Relaxed structures from a DFT study of the ligand transfer F* + HCl → Cl* + HF, which hands Cl to a top Si atom (originally bonded to 3 N and 1 F) on β-Si3N4(0001) with 6.0 F and 6.0 NH per nm²

They can include metastable forms and reference structures, such as a clean host or a free molecule. Learned potentials proposed many of the starting structures, and made any amorphous part.

A slab (ClF9H28N60Si45), relaxed in r2SCAN+rVV10 with the first 60 atoms held:
143
Lattice="13.1581 0 0 -6.5791 11.3953 0 0 0 22.5" pbc="T T F"
H 10.907 0.976 6
H 6.859 1.361 6
H 1.971 1.461 6
H 4.328 4.775 6
H 0.28 5.159 6
H 8.55 5.26 6
H -2.251 8.573 6
H 6.859 8.958 6
H 1.971 9.058 6
H 4.546 1.866 6.36
H -0.657 2.727 6.36
H 9.269 3.005 6.359
H -2.033 5.664 6.36
H 5.922 6.525 6.36
H 2.689 6.803 6.359
H 4.546 9.463 6.36
H -0.657 10.323 6.36
H -3.89 10.602 6.359
N 8.772 0 7.197
Si 10.487 0.212 7.197
Si 7.731 1.379 7.197
Si 1.52 2.207 7.197
N -0.203 2.392 7.197
N 4.609 2.426 7.197
N 8.752 2.779 7.197
N 2.193 3.798 7.197
Si 3.908 4.011 7.197
Si 1.152 5.177 7.197
Si 8.099 6.006 7.197
N -1.97 6.225 7.197
N 6.376 6.191 7.197
N 2.173 6.577 7.197
N -4.386 7.597 7.197
Si -2.672 7.809 7.197
Si 7.731 8.975 7.197
Si 1.52 9.804 7.197
N -0.203 9.989 7.197
N 4.609 10.023 7.197
N -4.406 10.375 7.197
N 4.386 0 8.649
N 10.985 1.02 8.649
N 1.97 1.372 8.649
N 6.783 1.406 8.649
Si 5.059 1.591 8.649
Si -1.152 2.42 8.649
Si 9.251 3.586 8.649
N -2.193 3.799 8.649
N 4.406 4.818 8.649
N 0.203 5.205 8.649
N 8.549 5.171 8.649
Si -1.52 5.389 8.649
Si 5.427 6.218 8.649
Si 2.672 7.384 8.649
N 4.386 7.597 8.649
N -2.173 8.617 8.649
N 1.97 8.969 8.649
N 6.782 9.003 8.649
Si 5.059 9.188 8.649
Si -1.152 10.017 8.649
Si -3.908 11.183 8.649
N 8.773 0.001 10.105
Si 10.49 0.203 10.092
Si 7.739 1.386 10.093
Si 1.508 2.21 10.093
N -0.22 2.386 10.103
N 4.621 2.415 10.105
N 8.757 2.794 10.106
N 2.192 3.797 10.104
Si 3.909 3.999 10.092
Si 1.159 5.184 10.092
Si 8.09 6.009 10.092
N -1.958 6.214 10.103
N 6.362 6.184 10.102
N 2.176 6.592 10.102
N -4.385 7.597 10.103
Si -2.669 7.799 10.093
Si 7.741 8.982 10.091
Si 1.51 9.809 10.092
N -0.219 9.986 10.104
N 4.62 10.013 10.102
N -4.401 10.391 10.104
N 10.956 1.026 11.541
N 1.984 1.397 11.54
N 6.794 1.371 11.538
N 4.371 4.824 11.535
N 0.215 5.176 11.537
N 8.572 5.198 11.537
N -2.206 8.622 11.538
N 1.994 8.997 11.535
N 6.794 8.968 11.534
Si 5.077 1.589 11.572
Si -1.161 2.411 11.572
Si 9.245 3.604 11.572
Si -1.502 5.389 11.571
Si 5.415 6.202 11.566
Si 2.666 7.402 11.566
Si 5.078 9.179 11.563
Si -1.164 10.003 11.571
Si -3.917 11.2 11.572
N 4.384 0.001 11.673
N -2.192 3.8 11.668
N 4.386 7.594 11.661
N 4.611 2.5 12.946
N 8.694 2.746 12.949
N 6.433 6.158 12.94
N -1.974 6.292 12.948
N 2.116 6.547 12.943
N -0.142 9.952 12.945
N 4.607 10.081 12.938
N -4.473 10.342 12.946
Si 10.465 0.212 12.972
Si 7.73 1.356 12.983
Si 1.542 2.224 12.984
N -0.146 2.375 12.952
Si 3.886 4.029 12.981
Si 1.153 5.158 12.98
Si 8.119 6.02 12.98
Si -2.694 7.823 12.983
Si 7.726 8.948 12.98
Si 1.544 9.814 12.98
N 8.773 0.001 13.132
N 2.193 3.803 13.133
N -4.387 7.598 13.132
H 4.634 1.976 13.812
H -0.581 2.767 13.781
H 9.076 3.089 13.824
H -1.98 5.748 13.805
H 5.965 6.382 13.809
H 2.552 6.835 13.81
H 4.641 9.561 13.805
H -0.61 10.179 13.814
H -4.036 10.628 13.813
F 10.949 1.001 14.28
F 6.775 1.334 14.258
F 2.047 1.401 14.253
F 4.348 4.871 14.253
F 0.201 5.145 14.255
F 8.599 5.202 14.258
F -2.235 8.67 14.254
F 6.764 8.927 14.252
F 2.044 8.999 14.256
H 10.901 2.383 15.583
Cl 10.938 3.624 15.92

A slab (ClF9H28N60Si45), relaxed in r2SCAN+rVV10 with the first 60 atoms held:
143
Lattice="13.1581 0 0 -6.5791 11.3953 0 0 0 22.5" pbc="T T F"
H 10.907 0.976 6
H 6.859 1.361 6
H 1.971 1.461 6
H 4.328 4.775 6
H 0.28 5.159 6
H 8.55 5.26 6
H -2.251 8.573 6
H 6.859 8.958 6
H 1.971 9.058 6
H 4.546 1.866 6.36
H -0.657 2.727 6.36
H 9.269 3.005 6.359
H -2.033 5.664 6.36
H 5.922 6.525 6.36
H 2.689 6.803 6.359
H 4.546 9.463 6.36
H -0.657 10.323 6.36
H -3.89 10.602 6.359
N 8.772 0 7.197
Si 10.487 0.212 7.197
Si 7.731 1.379 7.197
Si 1.52 2.207 7.197
N -0.203 2.392 7.197
N 4.609 2.426 7.197
N 8.752 2.779 7.197
N 2.193 3.798 7.197
Si 3.908 4.011 7.197
Si 1.152 5.177 7.197
Si 8.099 6.006 7.197
N -1.97 6.225 7.197
N 6.376 6.191 7.197
N 2.173 6.577 7.197
N -4.386 7.597 7.197
Si -2.672 7.809 7.197
Si 7.731 8.975 7.197
Si 1.52 9.804 7.197
N -0.203 9.989 7.197
N 4.609 10.023 7.197
N -4.406 10.375 7.197
N 4.386 0 8.649
N 10.985 1.02 8.649
N 1.97 1.372 8.649
N 6.783 1.406 8.649
Si 5.059 1.591 8.649
Si -1.152 2.42 8.649
Si 9.251 3.586 8.649
N -2.193 3.799 8.649
N 4.406 4.818 8.649
N 0.203 5.205 8.649
N 8.549 5.171 8.649
Si -1.52 5.389 8.649
Si 5.427 6.218 8.649
Si 2.672 7.384 8.649
N 4.386 7.597 8.649
N -2.173 8.617 8.649
N 1.97 8.969 8.649
N 6.782 9.003 8.649
Si 5.059 9.188 8.649
Si -1.152 10.017 8.649
Si -3.908 11.183 8.649
N 8.773 0.001 10.106
Si 10.49 0.203 10.092
Si 7.739 1.386 10.092
Si 1.508 2.21 10.093
N -0.22 2.384 10.104
N 4.621 2.415 10.104
N 8.757 2.793 10.105
N 2.192 3.798 10.103
Si 3.908 3.999 10.091
Si 1.159 5.184 10.093
Si 8.089 6.009 10.092
N -1.956 6.215 10.104
N 6.361 6.184 10.103
N 2.175 6.593 10.103
N -4.385 7.596 10.102
Si -2.669 7.798 10.093
Si 7.74 8.982 10.092
Si 1.509 9.809 10.092
N -0.219 9.984 10.105
N 4.624 10.015 10.103
N -4.404 10.392 10.105
N 10.954 1.026 11.542
N 1.985 1.397 11.54
N 6.794 1.373 11.538
N 4.371 4.825 11.535
N 0.215 5.176 11.538
N 8.572 5.196 11.537
N -2.206 8.621 11.539
N 1.994 8.997 11.536
N 6.794 8.968 11.535
Si 5.077 1.589 11.571
Si -1.161 2.409 11.574
Si 9.246 3.603 11.571
Si -1.502 5.389 11.571
Si 5.415 6.203 11.567
Si 2.667 7.403 11.567
Si 5.079 9.181 11.564
Si -1.164 10.002 11.572
Si -3.917 11.2 11.572
N 4.384 0 11.673
N -2.192 3.799 11.667
N 4.386 7.595 11.662
N 4.611 2.5 12.945
N 8.695 2.745 12.948
N 6.433 6.157 12.941
N -1.976 6.289 12.949
N 2.118 6.547 12.942
N -0.143 9.951 12.946
N 4.607 10.083 12.939
N -4.473 10.341 12.946
Si 10.463 0.214 12.974
Si 7.73 1.356 12.982
Si 1.541 2.223 12.985
N -0.146 2.369 12.954
Si 3.884 4.029 12.981
Si 1.153 5.158 12.981
Si 8.119 6.018 12.98
Si -2.694 7.822 12.984
Si 7.726 8.947 12.981
Si 1.543 9.814 12.981
N 8.771 0 13.133
N 2.192 3.802 13.134
N 8.771 7.597 13.133
H 4.627 1.974 13.81
H -0.592 2.728 13.793
H 9.093 3.08 13.819
H -1.996 5.741 13.802
H 5.966 6.385 13.81
H 2.553 6.834 13.81
H 4.639 9.561 13.806
H -0.611 10.179 13.814
H -4.037 10.628 13.813
F 10.938 1.009 14.279
F 6.775 1.335 14.259
F 2.054 1.4 14.251
F 4.347 4.871 14.253
F 0.205 5.154 14.258
F 8.6 5.2 14.257
F -2.235 8.669 14.255
F 6.765 8.926 14.253
F 2.043 8.998 14.256
H 10.796 2.399 15.731
Cl -2.068 3.635 15.922

A slab (ClF8H27N60Si45), relaxed in r2SCAN+rVV10 with the first 60 atoms held:
141
Lattice="13.1581 0 0 -6.5791 11.3953 0 0 0 22.5" pbc="T T F"
H 10.907 0.976 6
H 6.859 1.361 6
H 1.971 1.461 6
H 4.328 4.775 6
H 0.28 5.159 6
H 8.55 5.26 6
H -2.251 8.573 6
H 6.859 8.958 6
H 1.971 9.058 6
H 4.546 1.866 6.36
H -0.657 2.727 6.36
H 9.269 3.005 6.359
H -2.033 5.664 6.36
H 5.922 6.525 6.36
H 2.689 6.803 6.359
H 4.546 9.463 6.36
H -0.657 10.323 6.36
H -3.89 10.602 6.359
N 8.772 0 7.197
Si 10.487 0.212 7.197
Si 7.731 1.379 7.197
Si 1.52 2.207 7.197
N -0.203 2.392 7.197
N 4.609 2.426 7.197
N 8.752 2.779 7.197
N 2.193 3.798 7.197
Si 3.908 4.011 7.197
Si 1.152 5.177 7.197
Si 8.099 6.006 7.197
N -1.97 6.225 7.197
N 6.376 6.191 7.197
N 2.173 6.577 7.197
N -4.386 7.597 7.197
Si -2.672 7.809 7.197
Si 7.731 8.975 7.197
Si 1.52 9.804 7.197
N -0.203 9.989 7.197
N 4.609 10.023 7.197
N -4.406 10.375 7.197
N 4.386 0 8.649
N 10.985 1.02 8.649
N 1.97 1.372 8.649
N 6.783 1.406 8.649
Si 5.059 1.591 8.649
Si -1.152 2.42 8.649
Si 9.251 3.586 8.649
N -2.193 3.799 8.649
N 4.406 4.818 8.649
N 0.203 5.205 8.649
N 8.549 5.171 8.649
Si -1.52 5.389 8.649
Si 5.427 6.218 8.649
Si 2.672 7.384 8.649
N 4.386 7.597 8.649
N -2.173 8.617 8.649
N 1.97 8.969 8.649
N 6.782 9.003 8.649
Si 5.059 9.188 8.649
Si -1.152 10.017 8.649
Si -3.908 11.183 8.649
N 8.772 -0.001 10.103
Si 10.488 0.202 10.091
Si 7.739 1.384 10.091
Si 1.511 2.206 10.103
N -0.217 2.384 10.105
N 4.618 2.414 10.104
N 8.755 2.792 10.102
N 2.192 3.794 10.104
Si 3.908 4 10.091
Si 1.16 5.182 10.091
Si 8.089 6.01 10.092
N -1.961 6.214 10.102
N 6.362 6.189 10.103
N 2.176 6.591 10.103
N -4.386 7.598 10.105
Si -2.669 7.799 10.091
Si 7.739 8.983 10.091
Si 1.51 9.808 10.092
N -0.218 9.983 10.104
N 4.621 10.013 10.104
N -4.405 10.394 10.102
N 10.948 1.029 11.535
N 6.793 1.369 11.534
N 4.371 4.831 11.53
N 0.21 5.172 11.532
N 8.57 5.194 11.535
N -2.205 8.621 11.536
N 1.996 8.996 11.535
N 6.791 8.967 11.533
N 1.987 1.391 11.564
Si 5.078 1.589 11.57
Si -1.168 2.409 11.566
Si 9.241 3.6 11.568
Si -1.505 5.387 11.568
Si 5.417 6.207 11.568
Si 2.665 7.401 11.569
Si 5.075 9.186 11.57
Si -1.161 10.001 11.571
Si -3.911 11.192 11.572
N 4.388 -0.001 11.674
N 10.96 3.8 11.665
N 4.385 7.598 11.672
N -0.154 2.371 12.943
N 4.622 2.509 12.94
N 8.686 2.742 12.943
N 6.435 6.15 12.944
N -1.965 6.295 12.945
N 2.104 6.548 12.944
N -0.14 9.948 12.946
N 4.613 10.099 12.944
N -4.447 10.304 12.93
Si 10.464 0.231 12.98
Si 7.726 1.349 12.98
Si 1.531 2.228 13.008
Si 3.886 4.033 12.973
Si 1.145 5.155 12.976
Si 8.121 6.006 12.983
Si -2.695 7.821 12.979
Si 7.726 8.931 12.975
Si 1.547 9.814 12.981
N 8.772 -0.001 13.132
N 2.194 3.808 13.106
N 8.772 7.583 13.135
H 4.659 1.994 13.811
H -0.63 2.57 13.814
H 9.125 3.028 13.809
H -1.941 5.77 13.811
H 5.968 6.386 13.811
H 2.538 6.835 13.812
H 4.647 9.578 13.812
H -0.605 10.191 13.812
H -3.949 10.53 13.782
F 6.767 8.918 14.248
F 10.924 1.072 14.254
F 6.766 1.326 14.252
F 4.339 4.872 14.251
F 0.193 5.126 14.254
F 8.617 5.184 14.255
F -2.238 8.667 14.252
F 2.048 8.996 14.254
Cl 2.056 1.337 14.801
